Relaxed surfaces of Sr4Bi2O (I4/mmm)

Miller indices refer to the conventional cell with roughly a = 5.0 Å, c = 17.7 Å. A slab's termination, or an adsorbate's site, needn't be the most stable one. Unless it was free, the lattice is the bulk crystal's, which may come from another functional.

A (001) slab (4 Bi, 2 O and 8 Sr atoms), relaxed in r2SCAN+rVV10:
14
Lattice="4.9996 0 0 0 4.9996 0 0 0 29.9415" pbc="T T F"
Sr 0 0 7.761
Bi 2.5 2.5 8.086
O 0 0 10.348
Sr 2.5 0 10.509
Sr 0 2.5 10.509
Bi 2.5 2.5 12.999
Sr 0 0 13.572
Sr 2.5 2.5 16.37
Bi 0 0 16.943
Sr 2.5 0 19.433
Sr 0 2.5 19.433
O 2.5 2.5 19.593
Bi 0 0 21.856
Sr 2.5 2.5 22.181

A (101) slab (6 Bi, 3 O and 12 Sr atoms), relaxed in r2SCAN+rVV10 with the first 7 atoms held:
21
Lattice="4.9996 0 0 -2.4998 9.0734 0 0 0 29.0167" pbc="T T F"
Sr 0 7.696 12.506
O 2.5 7.696 12.506
Sr 0 1.42 13.308
Bi 0 4.675 14.241
Sr 2.5 7.007 14.909
Bi 2.5 0.266 15.577
Sr 2.5 3.521 16.511
Sr 2.5 0.019 7.708
O 0 0.589 7.943
Sr 0 2.756 8.926
Bi 0 6.096 9.408
Sr 2.5 8.287 10.022
Bi 2.5 1.644 10.83
Sr 2.5 4.97 11.703
O 2.5 6.141 17.32
Sr 0 6.267 17.311
Sr 0 0.064 18.056
Bi 0 3.337 19.183
Sr 2.5 5.801 19.805
Bi 0 7.945 20.196
Sr 2.5 1.912 20.813

A (110) slab (8 Bi, 4 O and 16 Sr atoms), relaxed in r2SCAN+rVV10:
28
Lattice="7.0705 0 0 -3.5353 8.7222 0 0 0 29.5411" pbc="T T F"
Sr 1.911 0 7.956
Bi 3.439 2.493 9.447
Bi -0.096 6.229 9.447
O 0.2 0 9.504
Sr -0.063 2.896 9.663
Sr 3.472 5.826 9.663
Sr 5.234 0 10.925
Sr 1.739 0 11.389
O 3.578 0 12.993
Bi -0.018 2.428 13.03
Sr 3.542 2.885 13.001
Sr 0.006 5.837 13.001
Bi 3.517 6.294 13.03
Sr 5.357 0 14.658
Sr 1.821 0 14.883
O 0.042 0 16.548
Bi 3.517 2.428 16.511
Sr 0.006 2.885 16.54
Sr 3.542 5.837 16.54
Bi -0.018 6.294 16.511
Sr 5.275 0 18.152
Sr 1.699 0 18.616
Sr 3.472 2.896 19.878
Sr -0.063 5.826 19.878
O 3.735 0 20.037
Bi -0.096 2.493 20.094
Bi 3.439 6.229 20.094
Sr 5.446 0 21.586

A (103) slab (16 Bi, 8 O and 32 Sr atoms), relaxed in r2SCAN+rVV10:
56
Lattice="9.9992 0 0 -2.4998 11.503 0 0 0 30.564" pbc="T T F"
Sr 0.002 1.63 7.872
Sr 4.996 5.223 8.248
Sr 0.006 5.5 8.252
Bi 2.434 3.409 9.093
Bi 7.565 3.409 9.083
Sr 4.757 11.481 9.521
Sr 0.247 11.501 9.554
O -0.015 0.313 9.696
Bi 4.974 7.979 9.876
Bi 0.027 8.096 9.95
O 5.008 0.19 10.076
Sr 7.48 9.831 11.24
Sr -0.004 2.082 11.518
Sr 5.008 2.111 11.49
Sr 2.519 9.751 11.49
Sr 2.491 6.048 11.612
Sr 7.508 6.088 11.579
Bi 7.523 0.15 13.051
Bi 2.48 0.163 13.057
O 7.497 8.075 13.216
O 2.501 8.044 13.3
Sr 5.026 8.215 13.35
Sr -0.027 8.241 13.361
Bi -0.001 4.717 13.738
Bi 5 4.72 13.741
Sr 7.498 2.709 15.232
Sr 2.501 2.696 15.272
Sr 2.497 6.614 15.295
Sr 7.503 6.613 15.269
Sr 2.501 10.518 15.332
Sr 7.498 10.531 15.292
Bi 0.001 8.51 16.826
Bi 5 8.507 16.823
Sr 0.027 4.987 17.203
Sr 4.973 5.013 17.214
O 2.502 5.152 17.348
O 7.498 5.183 17.264
Bi 0.02 1.562 17.507
Bi 4.976 1.575 17.513
Sr 2.491 7.14 18.985
Sr 7.509 7.18 18.952
Sr 0.004 11.146 19.046
Sr 7.48 3.476 19.074
Sr 4.991 11.116 19.074
Sr 2.519 3.396 19.324
O 7.491 1.534 20.488
Bi -0.027 5.131 20.614
Bi 5.025 5.248 20.688
O 2.515 1.412 20.868
Sr -0.247 1.726 21.01
Sr 5.242 1.746 21.043
Bi 2.434 9.818 21.481
Bi 7.565 9.818 21.471
Sr -0.006 7.728 22.312
Sr 5.004 8.005 22.316
Sr 2.498 0.094 22.692

A (112) slab (16 Bi, 8 O and 32 Sr atoms), relaxed in r2SCAN+rVV10:
56
Lattice="9.4115 0 0 0 14.1411 0 0 0 28.5055" pbc="T T F"
O 0.403 0 8.155
Sr 2.596 0 8.668
Bi 2.127 3.739 8.708
Bi 2.127 10.402 8.708
Sr 8.773 1.753 9.02
Sr 8.773 12.388 9.02
Sr 2.867 7.071 9.078
Sr 8.687 5.226 9.456
Sr 8.687 8.915 9.456
Bi 5.806 0 9.997
Bi 5.929 7.071 10.038
Sr 5.204 3.489 10.095
Sr 5.204 10.652 10.095
O 7.701 3.569 10.764
O 7.701 10.573 10.764
Bi 0.9 0 11.852
Bi 0.832 7.071 11.922
Sr 1.491 3.506 12.094
Sr 1.491 10.635 12.094
Sr 7.441 1.745 12.466
Sr 7.441 12.396 12.466
Sr 7.321 5.307 12.664
Sr 7.321 8.834 12.664
Sr 3.994 0 13.082
Sr 4.078 7.071 13.302
Bi 4.517 3.506 13.461
Bi 4.517 10.635 13.461
O 6.546 7.071 14.238
O 6.965 0 14.268
Bi 8.994 3.564 15.045
Bi 8.994 10.577 15.045
Sr 0.021 0 15.204
Sr 0.105 7.071 15.423
Sr 6.19 1.764 15.842
Sr 6.19 12.377 15.842
Sr 6.071 5.326 16.039
Sr 6.071 8.815 16.039
Sr 2.608 3.564 16.411
Sr 2.608 10.577 16.411
Bi 3.268 0 16.584
Bi 3.2 7.071 16.653
O 5.81 3.502 17.741
O 5.81 10.639 17.741
Sr 8.307 3.581 18.41
Sr 8.307 10.56 18.41
Bi 7.582 0 18.468
Bi 7.705 7.071 18.508
Sr 4.824 1.845 19.049
Sr 4.824 12.296 19.049
Sr 1.233 0 19.428
Sr 4.738 5.317 19.485
Sr 4.738 8.824 19.485
Bi 1.973 3.332 19.797
Sr 1.504 7.071 19.838
Bi 1.973 10.809 19.797
O 3.697 7.071 20.351

A (213) slab (20 Bi, 10 O and 40 Sr atoms), relaxed in r2SCAN+rVV10 with the first 24 atoms held:
70
Lattice="11.1795 0 0 -2.2359 18.6897 0 0 0 25.8347" pbc="T T F"
Bi 10.062 3.468 11.003
Bi 8.944 12.813 11.003
Sr 4.472 1.204 11.874
Sr 2.236 4.321 11.873
Sr 5.59 7.431 11.875
Sr 3.354 10.549 11.874
Sr 1.118 13.666 11.873
Sr 4.472 16.776 11.875
Bi 8.944 8.284 12.744
Bi 7.826 17.629 12.744
O 2.236 1.605 12.917
Sr 7.826 1.605 12.917
O 1.118 10.95 12.917
Sr 6.708 10.95 12.917
Bi 5.59 4.27 13.09
Bi 4.472 13.615 13.09
Sr 0 2.006 13.961
Sr 8.944 5.123 13.96
Sr 1.118 8.234 13.962
Sr -1.118 11.351 13.961
Sr 7.826 14.468 13.96
Sr 0 17.579 13.962
Bi 4.472 9.087 14.831
Bi 3.354 18.432 14.831
Sr -0.477 18.578 7.654
Sr 2.624 14.984 8.055
Sr 3.557 5.649 8.207
Bi 6.563 6.781 8.536
Bi 5.61 16.163 8.533
Sr 5.675 0.046 8.78
Bi 3.441 2.504 8.795
Sr 4.367 9.398 8.802
Bi 2.454 12.051 8.976
O -2.149 18.321 9.055
O 9.938 8.908 9.229
Sr 7.904 9.728 9.572
Sr 9.094 0.404 9.674
Sr 9.997 6.744 9.772
Sr 8.805 16.041 9.917
Sr 6.746 3.72 10.021
Sr 5.607 12.955 10.017
Bi 1.103 16.843 10.395
Sr 0.118 10.178 10.491
O 6.755 0.914 10.676
Bi 2.273 7.462 10.664
O 5.582 10.351 10.672
Sr 1.119 0.891 10.878
Sr 2.235 11.664 14.957
O 8.951 2.204 15.163
Bi 1.081 5.093 15.17
O 7.778 11.641 15.158
Sr 3.236 2.377 15.344
Bi 0.015 14.401 15.439
Sr 7.787 8.835 15.813
Sr 6.691 18.289 15.817
Sr 3.492 15.203 15.917
Sr 4.536 5.811 16.063
Sr 5.439 12.151 16.16
Sr 6.629 2.827 16.262
O 4.596 3.647 16.605
O 3.267 12.923 16.78
Bi 0.9 0.503 16.859
Sr 10.167 3.156 17.032
Bi -0.087 10.051 17.04
Sr 8.858 12.509 17.054
Bi 7.97 5.774 17.299
Bi 6.688 15.081 17.301
Sr -0.203 6.906 17.628
Sr -1.506 16.26 17.779
Sr 1.594 12.666 18.181

A (101) slab (12 Bi, 6 O and 24 Sr atoms), relaxed in r2SCAN+rVV10:
42
Lattice="4.9996 0 0 0 18.1468 0 0 0 29.8184" pbc="T T F"
Sr 2.5 18.13 7.717
O 0 0.516 7.97
Sr 0 2.685 8.959
Sr 2.5 12.107 9.002
Bi 2.5 15.207 9.423
Bi 0 5.905 9.609
Sr 2.5 8.109 9.917
Sr 0 17.322 10.067
Bi 0 10.675 10.566
Bi 2.5 1.529 10.876
Sr 2.5 4.795 11.723
Sr 0 14.027 11.813
Sr 0 7.707 12.424
O 2.5 7.901 12.442
O 0 16.543 12.514
Sr 2.5 16.688 12.534
Sr 2.5 10.429 13.2
Sr 0 1.423 13.376
Bi 0 4.697 14.284
Bi 2.5 13.688 14.303
Sr 2.5 7.073 14.857
Sr 0 16.015 14.961
Bi 2.5 0.244 15.535
Bi 0 9.4 15.515
Sr 2.5 3.518 16.442
Sr 0 12.659 16.619
Sr 0 6.4 17.284
O 2.5 6.545 17.305
O 0 15.187 17.376
Sr 2.5 15.381 17.394
Sr 2.5 9.061 18.005
Sr 0 0.146 18.095
Bi 0 3.412 18.943
Bi 2.5 12.413 19.253
Sr 2.5 5.765 19.752
Sr 0 14.979 19.901
Bi 2.5 17.183 20.209
Bi 0 7.881 20.395
Sr 0 10.981 20.817
Sr 2.5 2.257 20.859
O 2.5 4.425 21.848
Sr 0 4.958 22.101

A (217) slab (28 Bi, 14 O and 56 Sr atoms), relaxed in r2SCAN+rVV10:
98
Lattice="11.1795 0 0 2.2359 23.4366 0 0 0 27.0497" pbc="T T F"
Sr 5.645 0.089 7.901
Sr 9.328 12.685 8.118
Sr 9.062 0.879 8.21
Bi 9.976 21.091 8.288
O 13.293 23.366 8.284
Sr 6.092 8.504 8.406
Bi 9.216 9.395 8.417
Bi 11.243 15.706 8.517
Sr 6.951 19.88 8.46
Bi 10.269 4.127 8.582
Sr 1.183 1.513 9.204
Sr 2.154 5.231 9.436
Sr 2.125 13.275 9.374
Sr 3.188 16.871 9.37
O 6.683 1.309 9.537
Sr 2.117 21.532 9.568
O 7.854 13.07 9.774
Sr 0.957 9.604 9.994
Bi 4.25 10.717 9.995
Bi 5.575 5.651 10.142
Sr 5.684 13.843 10.101
Bi 5.622 22.486 10.067
Bi 6.615 17.222 10.197
Sr 4.595 2.344 10.4
Sr 10.171 18.5 10.385
Sr 9.099 6.776 10.465
O 3.357 14.857 10.732
Sr 7.935 3.083 10.801
O 2.355 3.252 10.856
Sr 8.977 14.784 10.98
Sr 7.909 11.122 11.229
Sr 9.091 22.867 11.292
Bi 10.115 0.509 11.844
Bi 11.235 12.217 11.819
Sr 11.197 3.695 11.869
Sr 12.248 15.43 11.874
Bi 2.176 18.805 11.873
Bi 1.089 7.052 12.028
Sr 4.516 8.142 12.468
Sr 5.596 19.819 12.528
Sr 4.506 16.186 12.698
O 8.963 4.302 12.841
Sr 3.385 4.516 12.786
O 10.045 15.977 12.892
Sr 3.395 12.401 12.97
Sr 2.23 0.72 13.062
Sr 6.735 5.244 13.47
Bi 6.632 13.654 13.498
Bi 8.968 20.197 13.491
Bi 5.566 1.973 13.559
Bi 7.902 8.516 13.552
Sr 7.798 16.927 13.58
Sr 12.303 21.451 13.987
Sr 11.138 9.77 14.08
O 4.488 6.193 14.157
O 5.571 17.868 14.209
Sr 11.148 17.655 14.263
Sr 10.028 5.985 14.351
Sr 8.937 2.352 14.522
Sr 10.017 14.029 14.581
Bi 2.264 15.119 15.022
Bi 1.178 3.365 15.177
Sr 2.285 6.741 15.175
Bi 3.298 9.954 15.231
Sr 3.337 18.475 15.181
Bi 4.418 21.661 15.206
Sr 6.625 11.048 15.82
Sr 7.678 22.74 15.758
Sr 5.556 7.387 16.069
O 12.178 18.918 16.194
Sr 6.598 19.088 16.249
O 11.177 7.313 16.318
Sr 5.434 15.395 16.584
Sr 9.938 19.827 16.65
Sr 4.363 3.67 16.665
Bi 7.918 4.948 16.852
Sr 8.85 8.327 16.949
Bi 8.958 16.519 16.908
Bi 11.147 23.121 16.982
Bi 10.284 11.454 17.055
Sr 2.397 12.566 17.055
O 6.679 9.101 17.276
Sr 1.237 0.638 17.482
O 7.85 20.861 17.513
Sr 12.379 16.94 17.614
Sr 11.345 5.299 17.68
Sr 1.229 8.896 17.676
Sr 2.171 20.658 17.845
Bi 3.29 6.464 18.532
Bi 4.264 18.043 18.468
Sr 7.583 2.29 18.589
Bi 5.318 12.776 18.632
Sr 8.442 13.666 18.644
Bi 4.558 1.079 18.762
Sr 5.471 21.291 18.84
O 3.476 22.241 18.766
Sr 5.206 9.485 18.932
Sr 8.888 22.082 19.149

A (316) slab (32 Bi, 16 O and 64 Sr atoms), relaxed in r2SCAN+rVV10 with the first 38 atoms held:
112
Lattice="13.7317 0 0 5.6196 22.8625 0 0 0 26.5115" pbc="T T F"
Bi 12.191 0.715 11.637
Bi 15.001 12.146 11.637
O 2.73 0.422 11.867
Sr 1.848 6.139 11.866
Sr 6.423 6.136 11.868
O 5.54 11.853 11.867
Sr 4.658 17.57 11.866
Sr 9.232 17.568 11.868
Bi 7.002 0.13 12.097
Bi 9.812 11.561 12.097
Sr 1.365 2.398 12.561
Sr 9.636 8.113 12.561
Sr 4.175 13.829 12.561
Sr 12.446 19.545 12.561
Bi 9.46 4.666 13.026
Bi 12.27 16.097 13.026
O 13.732 4.373 13.256
Sr 3.692 10.088 13.257
Sr 12.849 10.09 13.255
O 16.542 15.805 13.256
Sr 6.502 21.519 13.257
Sr 15.659 21.522 13.255
Bi 4.271 4.081 13.486
Bi 7.081 15.512 13.486
Sr 4.096 0.633 13.95
Sr 12.366 6.349 13.95
Sr 6.906 12.065 13.95
Sr 15.176 17.78 13.95
Bi 6.73 8.617 14.415
Bi 9.54 20.048 14.415
Sr 7.309 2.61 14.644
Sr 11.884 2.607 14.646
O 11.001 8.324 14.645
Sr 10.119 14.041 14.644
Sr 14.693 14.039 14.646
O 13.811 19.756 14.645
Bi 15.273 8.032 14.875
Bi 18.082 19.463 14.875
Bi 7.341 11.148 8.012
Bi 10.219 22.566 7.962
O 13.094 0.047 8.203
Sr 12.326 2.187 8.244
Sr 3.754 5.482 8.162
Sr 15.047 13.934 8.233
Sr 6.575 16.91 8.199
Sr 6.875 7.891 8.388
Sr 9.692 19.324 8.369
Bi 6.749 4.48 8.841
Bi 9.608 15.884 8.794
Sr 1.435 0.202 9.284
Sr 10.009 9.729 9.348
Bi 4.265 15.015 9.343
Sr 17.75 21.189 9.302
O 10.782 3.639 9.444
Bi 1.508 3.66 9.393
O 13.623 15.132 9.44
Sr 12.836 21.149 9.382
Sr 9.715 5.742 9.579
Sr 14.8 9.54 9.612
Sr 4.469 11.68 9.632
Sr 12.518 17.279 9.613
Bi 4.01 8.231 10.198
Bi 6.864 19.573 10.195
O 8.448 8.038 10.273
O 11.255 19.439 10.255
Sr 4.632 2.155 10.38
Sr 7.58 13.65 10.373
Sr 9.165 2.35 10.591
Sr 11.922 13.855 10.558
Bi 15.327 19.105 10.631
Bi 12.477 7.646 10.707
Sr 12.403 4.144 11.143
Sr 6.928 9.918 11.204
Sr 15.207 15.701 11.201
Sr 9.645 21.384 11.161
Sr 1.334 4.477 15.311
Sr 9.613 10.259 15.307
Sr 4.139 16.034 15.369
Sr 12.516 21.656 15.35
Bi 4.064 12.532 15.805
Bi 1.215 1.073 15.88
Sr 7.377 17.828 15.921
Sr 4.62 6.323 15.954
Sr 8.962 6.528 16.139
Sr 11.909 18.023 16.132
O 8.094 12.14 16.239
Bi 9.678 0.605 16.316
O 5.287 0.739 16.257
Bi 12.532 11.947 16.314
Sr 4.024 2.899 16.899
Sr 12.072 8.497 16.879
Sr 15.474 10.638 16.9
Sr 6.826 14.436 16.933
O 2.919 5.046 17.071
O 5.759 16.539 17.067
Bi 15.033 16.518 17.119
Sr 9.325 21.892 17.13
Bi 12.277 5.163 17.168
Sr 6.532 10.448 17.164
Sr 15.107 19.976 17.227
Sr 18.143 21.851 17.21
Bi 6.934 4.294 17.718
Bi 9.793 15.698 17.67
Sr 6.849 0.854 18.143
Sr 9.666 12.287 18.124
Sr 9.966 3.268 18.312
Sr 15.226 6.244 18.278
Sr 12.788 14.695 18.35
Sr 17.948 17.991 18.267
O 17.179 20.131 18.308
Bi 9.201 9.03 18.499
Bi 11.942 20.474 18.549

A (312) slab (14 Bi, 7 O and 28 Sr atoms), relaxed in r2SCAN+rVV10 with the first 18 atoms held:
49
Lattice="9.4115 0 0 4.0996 14.8911 0 0 0 25.857" pbc="T T F"
Sr 6.092 6.369 11.157
Sr 12.847 13.815 11.157
Sr 10.814 10.572 11.415
Bi 4.507 3.286 11.502
O 4.1 11.534 11.934
Bi 9.004 4.89 12.367
Sr 6.796 12.496 12.453
Sr 7.42 1.807 12.712
Sr 4.764 9.253 12.712
Sr 2.731 6.01 12.971
Bi 9.935 13.616 13.057
O 5.428 6.972 13.49
Bi 0.92 0.328 13.923
Sr 8.124 7.934 14.009
Sr 6.092 4.691 14.268
Sr 3.436 12.136 14.268
Sr 4.059 1.448 14.527
Bi 11.263 9.053 14.613
Bi 10.186 3.772 7.721
Sr 6.041 7.554 7.875
Sr 9.078 0.562 8.003
Sr 8.361 11.761 8.107
Bi 11.354 12.628 8.365
Sr 3.807 4.724 8.654
O 6.096 5.534 8.791
Bi 6.412 14.017 9.386
Sr 7.425 3.567 9.452
Sr 9.764 6.604 9.533
Sr 4.62 11.044 9.547
Bi 3.295 7.939 9.829
Sr 5.497 0.218 10.05
O 7.976 1.2 10.225
Bi 7.666 9.339 10.303
Sr 1.381 2.206 10.925
O 6.855 2.374 15.125
Sr 9.419 3.437 15.414
Bi 6.327 10.587 15.353
Bi 3.157 4.417 15.93
Sr 9.277 11.824 15.863
Sr 7.438 0.012 16.014
Sr 4.901 7.469 16.201
O 12.801 12.866 16.559
Sr 5.675 13.615 16.764
Bi 7.789 5.896 16.952
Sr 5.81 3.093 17.388
Sr 10.954 6.981 17.401
Sr 3.475 10.541 17.49
Bi 8.709 14.715 17.597
O 3.366 8.308 17.745

A (312) slab (28 Bi, 14 O and 56 Sr atoms), relaxed in r2SCAN+rVV10 with the first 40 atoms held:
98
Lattice="15.4452 0 0 -4.9962 18.1478 0 0 0 26.2897" pbc="T T F"
Bi 12.699 6.674 11.244
Bi 10.2 15.748 11.244
Sr 6.498 1.747 11.33
Sr 4 10.821 11.33
Sr 2.832 2.846 11.589
Sr 9.306 7.383 11.589
Sr 0.334 11.92 11.589
Sr 6.808 16.457 11.589
Sr -0.834 3.945 11.848
Sr -3.332 13.019 11.848
Bi 5.913 8.092 11.934
Bi 3.415 17.166 11.934
O 0.809 1.6 12.367
O -1.689 10.674 12.367
Bi 8.653 4.183 12.8
Bi 6.155 13.256 12.8
Sr -0.046 8.329 12.886
Sr -2.544 17.403 12.886
Sr 14.231 0.355 13.145
Sr 5.26 4.891 13.145
Sr 11.733 9.428 13.145
Sr 2.762 13.965 13.145
Sr 10.565 1.453 13.404
Sr 8.067 10.527 13.404
Bi 1.867 5.6 13.49
Bi -0.631 14.674 13.49
O 9.71 8.183 13.923
O 7.212 17.257 13.923
Bi 4.607 1.691 14.355
Sr 11.353 5.838 14.442
Bi 2.109 10.765 14.355
Sr 8.855 14.912 14.442
Sr 1.214 2.4 14.701
Sr 7.687 6.937 14.701
Sr -1.284 11.474 14.701
Sr 5.189 16.011 14.701
Bi 13.266 3.109 15.046
Sr 4.021 8.036 14.959
Bi 10.768 12.183 15.046
Sr 1.523 17.11 14.959
O 10.531 17.38 8.081
Bi 7.941 2.729 8.203
Bi 5.393 11.788 8.222
Sr 4.506 2.951 8.433
Sr 10.516 7.732 8.396
Sr 8.349 16.879 8.371
Sr 1.954 12.075 8.455
Sr -3.179 15.959 8.462
Sr -0.422 6.627 8.706
Bi 1.325 4.067 8.825
Bi -1.289 13.145 8.861
Sr 9.784 0.037 9.075
Sr 7.152 9.165 9.088
O 8.566 7.139 9.243
O 6.116 16.196 9.29
Sr 0.47 0.9 9.664
Bi 1.302 9.112 9.834
Bi 3.88 0.081 9.898
Sr 6.97 5.347 9.873
Sr 4.492 14.446 9.867
Sr 10.528 3.929 10.015
Sr -2.012 10.104 9.985
Sr 8.055 13.076 10.013
Bi 10.075 10.492 10.272
Bi 12.556 1.492 10.441
Sr 3.234 6.346 10.47
Sr 0.638 15.442 10.454
O 4.857 4.209 10.694
O 2.352 13.218 10.697
O 5.662 5.574 15.596
O 3.171 14.712 15.592
Sr 7.286 3.437 15.82
Bi -2.037 8.291 15.848
Sr 4.885 12.488 15.835
Bi -4.552 17.439 16.018
Sr -0.008 5.854 16.274
Sr -2.532 14.855 16.277
Sr 7.536 17.827 16.304
Sr 3.55 4.436 16.416
Bi 6.64 9.702 16.391
Sr 1.031 13.485 16.423
Bi 9.217 0.671 16.456
Sr 10.05 8.883 16.626
O 1.953 2.644 17.046
O -0.593 11.734 17
Sr 3.367 0.618 17.201
Sr 0.736 9.746 17.215
Bi 6.812 14.786 17.429
Bi 9.194 5.716 17.464
Sr 10.941 3.156 17.584
Sr 8.702 11.972 17.828
Sr 3.569 15.855 17.835
Sr 0.004 2.05 17.893
Sr 6.014 6.832 17.857
Sr -2.825 11.052 17.919
Bi 2.578 7.054 18.087
Bi 0.13 16.143 18.068
O 10.437 10.551 18.209
